Relaxed structures from a DFT study of the aqueous cleavage of the Si-O bond of Si(OH)3-OSiH3 (a cluster model of SiO2) by H2PO4⁻; 3 further explicit waters

They can include metastable forms and fragments. Learned potentials proposed many of the starting structures.

The reactants' complex (14 H, 11 O, 1 P and 2 Si atoms, charge -1, singlet), relaxed in B3LYP-D4 in a continuum of water:
28
pbc="F F F"
O -1.379 0.276 -0.671
Si -0.878 -1.276 -0.424
O -0.307 -1.415 1.096
O 0.197 -1.722 -1.566
O -2.146 -2.273 -0.586
Si -3.408 -3.073 0.101
O 0.104 2.965 3.177
P 0.093 2.141 1.935
O 0.815 0.806 1.957
O -1.44 1.876 1.529
O 0.695 3.038 0.751
O 2.356 -0.094 -1.7
O 0.528 1.88 -1.673
O 3.183 0.315 0.806
H -0.76 0.879 -1.162
H 0.122 -0.595 1.48
H 1.032 -1.194 -1.649
H -4.572 -2.162 0.218
H -3.755 -4.217 -0.772
H -3.029 -3.565 1.448
H 3.522 -0.476 1.251
H -1.534 1.275 0.745
H 1.276 1.25 -1.835
H 3.093 -0.23 -2.314
H 0.45 2.438 -2.462
H 0.671 2.618 -0.152
H 2.753 0.014 -0.789
H 2.322 0.521 1.262

The products' complex (14 H, 11 O, 1 P and 2 Si atoms, charge -1, singlet), relaxed in B3LYP-D4 in a continuum of water:
28
pbc="F F F"
O -1.369 0.507 1.861
Si -1.197 -0.895 1.046
O -0.327 -2.002 1.879
O -2.676 -1.483 0.744
O 1.053 2.351 -0.743
Si -0.251 3.296 -1.129
O -0.41 -0.545 -0.36
P 0.54 -1.074 -1.529
O 1.594 -2.02 -0.789
O 1.224 0.14 -2.1
O -0.242 -1.936 -2.474
O 1.203 1.484 1.82
O 2.257 -1.019 1.613
O -2.703 -2.701 -1.642
H -0.518 0.991 1.996
H 0.634 -1.809 1.963
H -2.779 -1.964 -0.126
H -0.077 3.925 -2.464
H -0.333 4.35 -0.092
H -1.505 2.502 -1.14
H 1.988 -1.629 0.038
H 1.156 1.492 -1.268
H 1.566 2.165 2.407
H 1.215 1.872 0.907
H 3.082 -1.192 2.09
H 2.045 -0.06 1.742
H -1.816 -2.433 -2.006
H -3.353 -2.315 -2.247

An intermediate (14 H, 11 O, 1 P and 2 Si atoms, charge -1, singlet), relaxed in B3LYP-D4 in a continuum of water:
28
pbc="F F F"
O 0.105 -1.516 0.981
Si -0.236 -0.76 -0.489
O 0.838 -0.872 -1.751
O -1.587 0.261 -0.595
O -1.161 -2.123 -1.059
Si -1.012 -3.151 -2.314
O 0.67 0.691 0.218
P 0.723 2.218 0.07
O 0.673 2.858 1.511
O -0.621 2.646 -0.667
O 1.921 2.757 -0.638
O -0.444 -0.496 3.425
O -1.286 2.021 2.984
O 3.069 0.755 -2.062
H -0.245 -2.418 0.995
H 1.615 -0.269 -1.779
H -2.348 -0.159 -1.022
H 0.264 -3.917 -2.278
H -2.129 -4.13 -2.24
H -1.099 -2.463 -3.63
H -0.112 2.551 2.083
H -1.224 1.845 -0.731
H 0.386 -0.47 3.924
H -0.199 -0.851 2.532
H -1.025 1.077 3.166
H -2.104 1.966 2.465
H 3.823 0.416 -1.556
H 2.744 1.534 -1.545

An intermediate (14 H, 11 O, 1 P and 2 Si atoms, charge -1, singlet), relaxed in B3LYP-D4 in a continuum of water:
28
pbc="F F F"
O 0.66 2.744 0.825
Si -0.163 1.239 0.963
O -1.541 1.768 0.207
O -0.089 1.105 2.618
O -1.055 -0.535 1.135
Si -1.586 -1.274 2.545
O 0.978 0.387 0.089
P 1.951 0.756 -1.123
O 1.126 1.187 -2.306
O 2.794 2.005 -0.562
O 2.901 -0.389 -1.319
O 1.611 -2.77 -1.124
O -1.186 -0.031 -2.862
O -0.978 -1.931 -0.937
H 0.11 3.539 0.807
H -2.264 1.127 0.157
H 0.309 1.869 3.059
H -2.526 -0.383 3.254
H -2.295 -2.497 2.099
H -0.458 -1.66 3.419
H -0.337 0.454 -2.665
H 2.17 2.588 -0.054
H 1.792 -3.282 -1.927
H 2.129 -1.929 -1.23
H -1.097 -1.278 -1.676
H -1.89 0.589 -2.619
H -1.018 -1.129 0.26
H -0.049 -2.267 -1.032
